Crystal record: Cu2Hg2Ga2TeS5 (P1)

Cu2Hg2Ga2TeS5 was built from CuHgInTe3 (Cm; itself a constructed crystal) by replacing 83.3% of the Te by S in an ordered pattern, then replacing In by Ga.

Our DFT code relaxed the cell in r2SCAN, with our DFT code's soft PAW datasets, plane waves to 500 eV, Gaussian smearing of 0.02 eV. That geometry also served for the hybrid HSE06 (VASP). A copy was also relaxed with PBEsol (our DFT code).

Computing times, on virtual CPUs of a shared AMD EPYC server
Method | k-points | One run
r2SCAN (our DFT code) | 4×4×4 | 2.6 min on 1 CPU
PBEsol (our DFT code) | 4×4×4 | 98 s on 1 CPU
r2SCAN+D3(BJ)+SOC (our DFT code) | 4×4×4 | 2.4 min on 4 CPUs
mTASK (VASP) | 4×4×4 | not given
HSE06 (VASP) | 2×2×2 | not given
HISS+SOC (our DFT code) | 3×3×3 | 3.6 min on 12 CPUs
One run is the wall time to compute the 12-atom cell from scratch, at fixed geometry with those k-points, plus any analysis of its bands, orbitals and charges, which differs between methods. Semilocal runs correct the energies, forces and stresses of HISS+SOC (our DFT code) for a coarse k-mesh, and a single run's time leaves them out.

Spin-orbit coupling is left out of the properties listed below, though the crystal holds Hg and Te. The formation energy's elemental references include the S8 molecule.

The crystal is triclinic (P1). Its primitive cell in POSCAR format:
Cu2Hg2Ga2TeS5
1.0
-2.4322 -3.9173 5.1961
2.4297 -3.9149 -5.1955
6.5734 1.9601 -0.0379
Cu Ga S Te Hg
2 2 5 1 2
Direct
0.9843 0.9566 0.9946
0.5374 0.5186 0.9906
0.3483 0.9892 0.6781
0.8333 0.4948 0.6567
0.9793 0.8599 0.6854
0.4902 0.3593 0.6964
0.6248 0.8657 0.9758
0.2737 0.8905 0.3404
0.7715 0.3963 0.326
0.1401 0.3512 0.9816
0.1742 0.4942 0.3454
0.6639 0.9986 0.3208

At 0 K, r2SCAN finds no imaginary vibration at the zone centre.

Property | Method and value
Band gap (eV) | r2SCAN gives 0.00, HSE06 gives 0.52, PBEsol gives 0.00
Formation energy (eV/atom) | r2SCAN gives −0.472, PBEsol gives −0.393
Volume per atom (Å³) | r2SCAN gives 22.23, PBEsol gives 21.76
Bulk modulus (GPa) | PBEsol gives 69
Shear modulus (GPa) | PBEsol gives 25
Debye temperature from elasticity (K) | PBEsol gives 245

It has no band gap in r2SCAN.